Relaxed structures: Fm-3m Au(110) on Pnma Sb2Se3(100)

4 cells of Au(110) on 1 of Sb2Se3(100), with [001] along [010]; the film is strained by +0.1% and −2.9% in the plane and +2.5% along its normal. The learned potential PET-MAD placed the film on the substrate, for up to three pairs of terminations. DFT then relaxed up to 6 Å on each side of the interface, with the rest of the substrate held and the rest of the film rigid, and the same atoms of each slab alone.

The strained slab of Fm-3m Au(110) alone (Au32), relaxed in r2SCAN+rVV10:
32
Lattice="3.9915 0 0 0 11.6356 0 0 0 24" pbc="T T F"
Au 0.963 2.282 6.899
Au 0.963 5.191 6.899
Au 0.963 8.1 6.899
Au 0.963 11.008 6.899
Au 2.959 0.827 8.23
Au 2.959 3.736 8.23
Au 2.959 6.645 8.23
Au 2.959 9.554 8.23
Au 0.962 2.281 9.8
Au 0.962 5.19 9.8
Au 0.962 8.099 9.8
Au 0.962 11.008 9.8
Au 2.958 0.827 11.247
Au 2.958 3.736 11.247
Au 2.958 6.645 11.247
Au 2.958 9.554 11.247
Au 0.962 2.281 12.757
Au 0.962 5.19 12.757
Au 0.962 8.099 12.757
Au 0.962 11.008 12.757
Au 2.957 0.827 14.225
Au 2.957 3.736 14.225
Au 2.957 6.645 14.225
Au 2.957 9.554 14.225
Au 0.963 2.278 15.808
Au 0.963 5.187 15.808
Au 0.963 8.096 15.808
Au 0.963 11.005 15.808
Au 2.961 0.823 17.145
Au 2.961 3.732 17.145
Au 2.961 6.641 17.145
Au 2.961 9.55 17.145
